Relaxed structures: amorphous C at 3.289 g/cm³

A learned potential made each cell by melting and quenching, and DFT then relaxed it at 0 K.

A cell of the glass, at a fixed density (C100), relaxed in r2SCAN+rVV10:
100
Lattice="8.4642 0 0 0 8.4642 0 0 0 8.4642" pbc="T T T"
C 4.263 2.488 0.219
C 6.872 1.728 0.392
C 6.83 4.21 0.421
C 8.399 6.034 0.407
C 4.931 0.049 0.512
C 4.102 1.226 0.521
C 3.056 4.56 0.575
C 8.406 1.825 0.779
C 2.754 7.026 0.819
C 2.738 1.012 0.948
C 0.244 0.323 1.031
C 5.525 4.628 0.982
C 0.603 4.831 1.072
C 3.557 3.339 1.236
C 5.826 6.124 1.244
C 7.304 8.165 1.164
C 7.35 6.689 1.361
C 7.786 4.103 1.619
C 2.848 5.714 1.593
C 2.624 8.269 1.757
C 6.528 1.842 1.89
C 2.731 2.295 2.022
C 7.895 2.639 2.04
C 4.833 3.757 2.055
C 5.078 8.215 2.093
C 1.481 5.451 2.169
C 6.539 0.375 2.322
C 1.211 8.28 2.276
C 5.138 6.752 2.442
C 5.353 2.42 2.588
C 3.796 0.231 2.78
C 3.89 5.923 2.778
C 7.882 6.43 2.789
C 0.907 6.783 2.769
C 3.909 1.753 2.906
C 7.472 4.922 2.952
C 1.656 2.409 3.215
C 4.585 4.618 3.249
C 0.13 2.66 3.37
C 1.255 0.786 3.503
C 1.401 4.885 3.645
C 7.075 0.222 3.754
C 6.02 5.052 3.765
C 5.844 6.539 3.858
C 7.221 7.137 3.944
C 8.452 4.345 3.95
C 1.701 6.41 4.043
C 3.212 6.588 3.985
C 8.351 1.141 4.052
C 3.478 8.144 4.113
C 5.649 2.237 4.165
C 2.237 3.771 4.198
C 3.772 3.865 4.311
C 4.159 2.392 4.356
C 2.045 0.241 4.669
C 5.947 0.781 4.654
C 6.584 3.017 4.989
C 4.688 8.341 5.036
C 6.421 4.457 5.106
C 5.171 6.949 5.239
C 1.585 7.381 5.211
C 7.822 4.962 5.31
C 7.67 6.566 5.342
C 3.72 6.154 5.434
C 0.1 1.285 5.55
C 3.808 1.903 5.733
C 3.641 4.572 5.737
C 1.549 1.43 5.75
C 2.234 3.948 5.866
C 7.44 2.201 5.954
C 6.35 1.138 6.103
C 0.39 7.155 6.052
C 2.513 2.498 6.198
C 6.427 7.01 6.233
C 4.106 0.55 6.275
C 2.63 6.964 6.273
C 5.762 4.832 6.364
C 5.048 1.699 6.604
C 8.237 4.504 6.735
C 8.376 8.405 6.766
C 1.271 4.725 6.949
C 6.839 8.396 6.946
C 4.636 4.196 6.964
C 1.433 6.27 6.988
C 7.872 3.048 7.125
C 1.767 1.784 7.237
C 6.226 5.954 7.233
C 3.245 8.129 7.162
C 5.15 2.828 7.567
C 7.463 5.304 7.879
C 2.164 0.613 7.985
C 0.704 2.608 8.048
C 6.65 2.97 8.063
C 0.836 8.323 8.145
C 4.399 4.914 8.301
C 5.045 6.276 8.273
C 1.2 6.875 8.348
C 4.048 7.429 8.319
C 1.481 4.131 8.399
C 6.441 0.267 8.453

A cell of the glass, at a fixed density (C100), relaxed in r2SCAN+rVV10:
100
Lattice="8.4642 0 0 0 8.4642 0 0 0 8.4642" pbc="T T T"
C 4.434 7.703 0.267
C 6.97 6.948 0.381
C 5.88 8.102 0.537
C 0.313 0.144 0.567
C 8.343 4.333 0.562
C 2.665 5.213 0.642
C 2.877 1.032 0.815
C 6.413 2.075 0.836
C 0.426 2.848 0.763
C 3.731 3.945 0.813
C 1.296 4.833 1.235
C 5.755 5.243 1.327
C 3.034 2.676 1.392
C 7.2 4.731 1.534
C 3.75 7.3 1.513
C 7.822 2.071 1.558
C 1.597 3.26 1.707
C 6.931 6.171 1.653
C 3.377 5.904 1.798
C 5.677 0.168 1.947
C 8.248 0.512 1.889
C 3.088 0.111 1.998
C 4.52 4.86 2.032
C 5.425 1.758 2.119
C 3.951 2.242 2.474
C 4.47 8.058 2.494
C 6.963 8.338 2.624
C 1.105 5.658 2.658
C 7.508 2.711 2.913
C 7.46 4.195 2.85
C 7.265 6.891 2.94
C 2.561 5.878 3.061
C 0.685 8.421 3.059
C 2.195 0.018 3.17
C 1.258 3.262 3.19
C 0.416 4.489 3.324
C 0.336 6.906 3.281
C 6.31 1.984 3.39
C 4.579 4.8 3.577
C 6.975 0.688 3.845
C 0.186 2.339 3.829
C 2.83 7.229 3.797
C 4.325 7.588 3.849
C 3.328 2.196 3.858
C 0.008 0.864 4.15
C 3.122 4.818 4.066
C 6.577 6.311 4.137
C 2.435 1.055 4.152
C 2.401 3.443 4.181
C 6.881 4.77 4.171
C 5.085 6.279 4.172
C 5.591 4.026 4.579
C 5.658 2.517 4.657
C 8.261 4.458 4.706
C 4.737 0.247 4.915
C 4.324 1.879 4.892
C 0.81 6.681 4.858
C 6.299 0.294 5.091
C 2.349 6.912 5.113
C 0.083 3.062 5.15
C 3.181 5.645 5.38
C 1.963 0.802 5.538
C 0.531 5.372 5.49
C 6.987 7.387 5.546
C 0.447 0.528 5.586
C 1.537 3.238 5.602
C 4.642 5.923 5.553
C 6.391 1.736 5.836
C 0.062 7.558 5.79
C 5.18 4.494 5.908
C 2.644 7.993 6.133
C 7.639 2.499 6.246
C 4.162 8.286 6.212
C 2.172 2.1 6.362
C 3.68 2.291 6.355
C 1.494 4.548 6.359
C 2.858 4.977 6.647
C 4.851 6.975 6.591
C 6.299 6.849 6.655
C 4.066 3.835 6.755
C 0.006 1.359 6.873
C 0.354 5.409 6.917
C 4.316 1.118 7.127
C 6.943 3.627 7.09
C 5.713 1.62 7.219
C 0.563 6.953 7.174
C 2 7.445 7.435
C 1.269 1.759 7.596
C 7.704 4.809 7.657
C 6.614 5.922 7.771
C 2.903 6.027 7.814
C 7.809 0.522 7.914
C 4.329 6.489 7.885
C 5.931 2.959 8.023
C 4.737 3.948 8.13
C 6.448 0.862 8.311
C 5.333 5.38 8.346
C 8.181 7.555 8.253
C 3.868 0.57 8.378
C 1.659 0.553 8.453

A cell of the glass, at a fixed density (C100), relaxed in r2SCAN+rVV10:
100
Lattice="8.4642 0 0 0 8.4642 0 0 0 8.4642" pbc="T T T"
C 1.442 0.804 0.134
C 5.951 7.876 0.204
C 1.434 3.47 0.304
C 5.827 5.357 0.326
C 7.021 0.482 0.384
C 0.929 5.815 0.391
C 0.686 7.974 0.377
C 6.749 4.142 0.467
C 5.802 2.893 0.711
C 3.597 6.006 0.714
C 4.199 0.711 1.095
C 0.801 4.586 1.099
C 6.535 1.656 1.239
C 1.35 6.932 1.198
C 8.056 8.303 1.327
C 2.771 6.805 1.37
C 1.739 1.231 1.509
C 4.877 5.737 1.526
C 5.205 8.136 1.45
C 1.88 2.68 1.56
C 7.789 4.327 1.575
C 5.384 1.062 1.894
C 3.191 3.411 1.878
C 4.702 3.236 1.992
C 3.083 0.622 2.104
C 0.304 0.892 2.217
C 7.571 1.789 2.402
C 4.86 7.106 2.381
C 7.774 7.244 2.422
C 3.343 7.504 2.485
C 2.79 4.481 2.589
C 1.356 4.564 2.58
C 4.995 4.644 2.628
C 7.563 5.483 2.573
C 7.905 3.19 2.661
C 0.759 6.941 2.7
C 4.896 1.997 2.945
C 0.94 3.155 2.855
C 0.564 5.567 3.27
C 3.597 1.377 3.435
C 6.365 4.862 3.374
C 1.025 0.755 3.503
C 3.766 4.911 3.594
C 7.03 7.95 3.611
C 5.713 7.246 3.722
C 6.975 1.134 3.784
C 1.402 7.79 3.833
C 6.92 3.526 3.871
C 2.864 7.426 3.856
C 1.287 2.225 4.041
C 5.866 2.25 4.06
C 6.118 5.916 4.29
C 3.681 0.126 4.413
C 2.781 2.454 4.369
C 3.345 6.132 4.585
C 3.307 3.954 4.738
C 0.818 5.611 4.768
C 4.939 7.93 4.887
C 7.755 7.761 5.002
C 7.719 1.019 5.132
C 0.699 7.143 5.105
C 7.664 3.6 5.22
C 0.222 2.274 5.28
C 2.369 5.138 5.314
C 5.084 2.417 5.428
C 8.246 4.926 5.498
C 2.971 0.489 5.582
C 5.722 5.963 5.633
C 4.381 6.709 5.568
C 3.056 1.838 5.662
C 4.438 3.707 5.78
C 6.725 7.145 6.064
C 5.81 8.344 6.205
C 5.566 4.674 6.321
C 6.787 1.024 6.373
C 6.723 3.592 6.468
C 0.889 2.303 6.635
C 5.971 2.269 6.611
C 1.203 7.32 6.598
C 2.605 8.136 6.722
C 2.349 2.264 6.863
C 2.395 5.056 6.923
C 8.219 5.309 6.935
C 3.846 7.166 6.958
C 7.464 6.643 7.264
C 1.168 5.817 7.374
C 7.721 0.647 7.531
C 4.142 3.558 7.47
C 0.043 7.76 7.479
C 4.936 8.211 7.465
C 2.63 3.598 7.594
C 7.607 3.998 7.624
C 4.853 4.902 7.633
C 2.659 0.925 7.69
C 3.632 5.819 7.665
C 0.347 1.559 7.786
C 0.303 3.032 7.842
C 5.008 2.384 7.873
C 4.171 1.002 8.107
C 6.595 6.559 8.425

A cell of the glass, at a fixed density (C100), relaxed in r2SCAN+rVV10:
100
Lattice="8.4642 0 0 0 8.4642 0 0 0 8.4642" pbc="T T T"
C 6.871 0.25 0.026
C 4.628 1.205 0.004
C 6.054 4.735 0.191
C 3.327 6.081 0.171
C 6.664 3.328 0.274
C 0.722 3.241 0.532
C 7.999 6.562 0.553
C 2.912 7.462 0.759
C 0.995 5.963 0.929
C 0.427 0.576 1.261
C 4.076 1.304 1.277
C 5.351 5.511 1.336
C 3.469 3.827 1.354
C 3.887 5.298 1.395
C 7.349 0.211 1.537
C 0.456 2.106 1.471
C 7.137 2.906 1.642
C 0.922 4.585 1.582
C 3.594 0.041 1.731
C 5.758 6.746 1.785
C 1.928 6.856 1.765
C 7.212 7.104 1.753
C 4.387 2.482 2.085
C 2.097 3.904 2.274
C 1.235 8.133 2.324
C 5.977 2.354 2.43
C 3.186 5.926 2.597
C 4.837 7.67 2.555
C 1.343 2.546 2.659
C 2.524 0.285 2.798
C 6.637 0.985 2.776
C 7.57 3.706 2.88
C 8.427 4.937 2.853
C 7.824 6.446 3.012
C 2.371 1.673 3.358
C 2.716 4.762 3.4
C 5.593 0.122 3.507
C 3.794 2.336 3.474
C 3.946 6.906 3.49
C 0.443 7.585 3.545
C 0.146 2.686 3.568
C 6.264 3.325 3.623
C 7.646 1.476 3.878
C 5.201 4.24 4.016
C 2.923 7.878 3.958
C 3.793 3.791 4.163
C 6.912 6.221 4.234
C 4.61 1.22 4.32
C 0.553 4.831 4.312
C 1.864 5.488 4.442
C 1.691 7.067 4.352
C 8.235 0.278 4.589
C 6.119 7.515 4.579
C 5.628 5.405 4.747
C 2.158 1.413 4.848
C 6.742 2.433 4.767
C 4.666 6.549 4.808
C 3.425 0.512 4.947
C 0.573 3.325 4.872
C 8.047 5.599 5.146
C 5.536 1.806 5.435
C 0.965 0.545 5.516
C 7.089 8.2 5.514
C 2.001 2.751 5.599
C 7.745 3.092 5.695
C 3.099 3.85 5.689
C 1.414 7.572 5.706
C 2.413 5.201 5.827
C 7.428 4.529 6.085
C 0.345 6.539 6.132
C 6.201 0.688 6.215
C 6.078 5.155 6.229
C 3.458 6.307 6.172
C 3.677 0.191 6.377
C 7.633 7.273 6.648
C 2.654 7.574 6.603
C 4.767 2.425 6.725
C 5.101 8.295 6.734
C 1.117 5.472 6.947
C 0.804 1.227 6.97
C 2.025 2.129 7.025
C 8.027 2.209 7.01
C 4.058 3.683 7.004
C 3.581 1.443 7.145
C 6.556 6.368 7.07
C 8.206 4.681 7.35
C 5.047 4.781 7.3
C 6.83 1.371 7.428
C 4.242 6.046 7.432
C 5.309 7.083 7.457
C 5.732 2.219 7.944
C 8.082 3.359 8.017
C 2.012 7.625 8.008
C 7.974 7.793 8.008
C 0.767 0.131 8.148
C 1.964 3.05 8.17
C 7.239 5.585 8.163
C 1.781 6.082 8.155
C 5.405 8.341 8.262
C 3.177 3.537 8.381

A cell of the glass, at a fixed density (C100), relaxed in r2SCAN+rVV10:
100
Lattice="8.4642 0 0 0 8.4642 0 0 0 8.4642" pbc="T T T"
C 7.333 5.847 0.035
C 0.692 1.08 0.146
C 6.349 1.076 0.372
C 2.097 1.279 0.487
C 7.044 8.203 0.565
C 0.077 8.31 0.667
C 2.61 8.324 0.717
C 2.724 4.609 0.762
C 4.77 5.467 0.78
C 0.376 5.877 0.756
C 1.638 3.715 0.966
C 4.083 8.331 1.034
C 6.26 5.425 1.102
C 6.577 3.9 1.23
C 4.339 2.955 1.388
C 7.959 3.379 1.497
C 4.311 6.758 1.51
C 3.908 4.393 1.55
C 0.541 7.261 1.591
C 2.106 2.215 1.678
C 0.551 4.478 1.714
C 6.367 1.676 1.814
C 5.679 2.985 2.011
C 1.974 7.661 1.956
C 6.598 7.707 2.047
C 2.854 6.465 2.113
C 5.768 6.456 2.135
C 7.7 2.141 2.222
C 4.24 0.648 2.334
C 3.508 2.166 2.266
C 5.804 0.565 2.613
C 8.022 7.347 2.735
C 0.011 1.378 2.927
C 1.429 1.707 2.987
C 3.466 4.447 3.054
C 0.887 5.011 3.235
C 2.04 0.291 3.303
C 2.474 5.585 3.277
C 5.765 5.817 3.409
C 3.205 2.967 3.539
C 8.173 0.081 3.607
C 3.545 0.19 3.559
C 5.708 3.357 3.565
C 6.376 4.651 3.819
C 0.007 6.28 3.759
C 5.929 0.848 4.084
C 4.264 3.743 4.102
C 1.891 2.678 4.221
C 4.163 7.626 4.426
C 0.987 8.458 4.363
C 6.266 2.264 4.496
C 1.026 4.045 4.519
C 5.245 6.59 4.498
C 4.563 0.545 4.644
C 7.014 0.016 4.716
C 2.256 6.2 4.774
C 1.009 7.027 4.751
C 7.571 6.172 5.045
C 7.056 4.807 5.141
C 6.437 7.165 5.209
C 7.712 2.414 5.266
C 0.508 1.178 5.405
C 8.22 3.798 5.4
C 4.102 4.259 5.541
C 3.348 6.943 5.492
C 1.793 4.986 5.569
C 4.421 5.817 5.582
C 1.826 1.914 5.727
C 5.61 2.209 5.889
C 7.719 0.503 6.028
C 4.496 1.098 5.989
C 0.16 6.672 5.983
C 5.241 3.599 6.321
C 3.016 1.074 6.435
C 2.753 4.196 6.426
C 6.255 4.756 6.383
C 6.98 1.793 6.491
C 0.876 5.564 6.643
C 3.146 7.968 6.732
C 5.239 5.844 6.772
C 5.832 7.232 6.828
C 2.042 2.91 6.939
C 8.129 7.78 6.891
C 0.075 4.303 6.961
C 4.741 8.428 7.058
C 7.201 4.619 7.534
C 4.984 3.562 7.746
C 2.887 1.939 7.768
C 0.895 3.357 7.846
C 2.93 5.057 7.805
C 7.004 7.237 7.814
C 0.725 8.266 7.784
C 7.048 2.159 7.947
C 4.444 5.152 7.884
C 1.684 6.068 7.868
C 2.1 7.582 7.858
C 6.415 3.519 8.254
C 4.902 0.766 8.42
C 4.244 2.345 8.389
C 8.427 2.365 8.459

A cell of the glass, at a fixed density (C100), relaxed in r2SCAN+rVV10:
100
Lattice="8.4642 0 0 0 8.4642 0 0 0 8.4642" pbc="T T T"
C 4.8 7.617 0.173
C 5.618 0.394 0.465
C 7.557 6.983 0.49
C 8.064 5.62 0.837
C 6.973 2.15 0.935
C 4.239 2.331 0.926
C 1.799 6.802 0.945
C 1.08 0.782 1.108
C 4.363 0.809 1.137
C 5.88 4.282 1.081
C 3.377 4.745 1.096
C 1.666 3.056 1.321
C 4.508 6.621 1.265
C 6.749 0.714 1.452
C 5.66 2.867 1.517
C 3.016 6.212 1.528
C 4.727 5.085 1.583
C 0.808 5.739 1.616
C 3.15 3.13 1.659
C 7.386 7.843 1.746
C 7.113 4.874 1.773
C 1.553 8.08 1.791
C 0.826 1.942 1.968
C 7.91 2.465 2.021
C 1.108 4.291 2.08
C 8.125 3.876 2.408
C 4.202 0.146 2.526
C 4.906 7.29 2.507
C 0.259 7.775 2.587
C 6.954 1.593 2.874
C 6.342 7.274 2.854
C 2.725 8.153 2.852
C 0.488 6.351 2.97
C 2.859 6.658 2.962
C 5.917 2.612 3.145
C 6.681 5.79 3.102
C 4.459 5.017 3.264
C 1.003 1.583 3.416
C 3.375 2.723 3.474
C 1.804 4.519 3.491
C 4.167 6.467 3.552
C 0.297 0.251 3.746
C 1.725 6.046 3.669
C 7.92 5.663 3.82
C 8.025 4.125 3.872
C 3.22 4.194 3.863
C 4.806 0.61 3.952
C 4.733 2.139 4.013
C 5.751 4.935 4.014
C 7.359 0.812 4.073
C 2.307 1.765 4.066
C 6.256 8.272 4.126
C 6.6 3.65 4.183
C 2.547 0.306 4.302
C 0.911 3.786 4.604
C 1.077 2.334 4.738
C 1.274 8.124 4.846
C 3.829 0.003 4.987
C 1.669 6.633 5.036
C 4.094 6.988 4.983
C 7.919 5.761 5.28
C 3.102 4.657 5.376
C 7.288 1.569 5.45
C 5.566 5.296 5.542
C 4.984 2.644 5.55
C 6.464 2.864 5.557
C 6.318 7.793 5.578
C 3.002 6.208 5.655
C 1.514 4.449 5.921
C 0.767 5.846 5.882
C 5.221 6.809 5.944
C 0.291 1.644 5.962
C 4.448 4.152 5.97
C 6.943 5.274 6.021
C 0.633 0.138 6.086
C 6.67 0.53 6.385
C 3.921 0.387 6.533
C 7.689 8.015 6.473
C 4.781 1.7 6.86
C 2.666 0.855 7.142
C 6.726 3.342 7.131
C 3.085 6.388 7.239
C 4.335 7.379 7.238
C 7.207 4.689 7.284
C 0.535 6.277 7.299
C 1.502 8.432 7.342
C 6.047 1.153 7.547
C 4.342 4.083 7.457
C 1.481 4.214 7.514
C 0.236 1.968 7.592
C 2.649 2.114 7.617
C 7.86 7.186 7.637
C 4.029 2.606 7.837
C 1.786 6.984 7.843
C 7.192 2.218 7.94
C 5.834 4.29 7.995
C 3.159 4.912 7.982
C 0.1 5.029 7.958
C 1.461 2.877 8.131
C 0.737 0.76 8.298
